Crystal record: FrKLuAgCl6 (F-43m)

This crystal was derived from Fr2ScAgCl6 (Fm-3m; itself a constructed crystal) by replacing 50% of the Fr by K in an ordered pattern, then replacing Sc by Lu.

Method
HSE06: hybrid DFT (VASP), gave the structure
r2SCAN: meta-GGA DFT (VASP), relaxed for itself
PET-MAD-S 1.6: machine-learned potential, relaxed for itself

Computing times, on virtual CPUs of a shared Intel Xeon server
Method | k-points | One run
HSE06 (VASP) | 2×2×2 | 6.3 min on 2 CPUs
r2SCAN (VASP) | 4×4×4 | 2.7 min on 2 CPUs
SCAN (VASP) | 4×4×4 | 5.1 min on 2 CPUs
TM (VASP) | 4×4×4 | 3.4 min on 2 CPUs
RS-DDH (VASP) | 3×3×3 | 4.2 min on 16 CPUs
HSE06+BSE (VASP) | 4×4×4 | 18 min on 16 CPUs
PET-MAD-S 1.6 | n/a | under 1 s on 1 CPU
One run is the wall time to compute the 10-atom cell from scratch, at fixed geometry with those k-points, plus any analysis of its bands, orbitals and charges, which differs between methods. One run of RS-DDH (VASP) leaves out the run for its permittivity. Semilocal runs correct the energies, forces and stresses of HSE06 (VASP) for a coarse k-mesh, and a single run's time leaves them out. The time of a method with +BSE in its name includes its semilocal bands and screening, but not the run whose gap it borrows.

Optical values are for the mean permittivity over polarisations, from direct transitions, broadened by 0.1 eV or more, and lack excitons, local fields and phonons. They have a k-mesh of their own (6×6×6), which can leave them a few per cent off. For HSE06 they come from its own bands, often on a coarser mesh. The onset of absorption is not the band gap. In tests on known crystals, it was typically 23% too low in PBEsol and 8% too low in r2SCAN, but 9% too high with the hybrid HSE06. In tests on transparent crystals, the index at 589 nm was typically 11% too high in PBEsol and 6% too high in r2SCAN, and 3 or 4% off with the hybrid HSE06. The HSE06 k-mesh is coarse, which can put its gap about 0.05 eV off.

Structure
The crystal is cubic (F-43m). Its primitive cell in POSCAR format:
FrKLuAgCl6
1.0
0 5.3429 5.3429
5.3429 0 5.3429
5.3429 5.3429 0
Cl Lu Ag K Fr
6 1 1 1 1
Direct
0.7422 0.2578 0.2578
0.2578 0.7422 0.7422
0.2578 0.7422 0.2578
0.7422 0.2578 0.7422
0.2578 0.2578 0.7422
0.7422 0.7422 0.2578
0.5 0.5 0.5
0 0 0
0.25 0.25 0.25
0.75 0.75 0.75

Lu has 6 Cl at 2.59 Å; Ag has 6 Cl at 2.76 Å.

Properties
Property | HSE06 | r2SCAN | PET-MAD-S 1.6
Band gap (eV) | 5.03 | 4.10 | n/a
Formation energy (eV/atom) | −1.938 | −2.076 | −2.110
Volume per atom (Å³) | 30.50 | 29.71 | 29.42
Onset of strong absorption (10 per μm), in eV | 6.11 | 5.02 | n/a
Reflectance at 589 nm (%) | 7.0 | 8.3 | n/a
Refractive index at 589 nm | 1.72 | 1.81 | n/a

In HSE06 the gap is indirect; the valence edge is mainly Ag d and Cl p; the conduction edge is mainly Ag s and Cl s. Excitons were added by the Bethe-Salpeter equation (HSE06+BSE, in VASP), on r2SCAN bands moved rigidly to the gap of HSE06. The equation's k-mesh and limited bands can put its refractive index 5% off, or 10% near the absorption edge. HSE06's gap is often 1 to 3 eV too narrow in a wide-gap crystal, and about 1 eV in a thin film, which puts the excitons too low by as much, and an index up to 15% too high. In HSE06+BSE, the mean refractive index at 589 nm is 1.83.

Stability
At 0 K, PBEsol in the program VASP finds it unstable, with imaginary vibration at the zone centre (down to 45i cm⁻¹).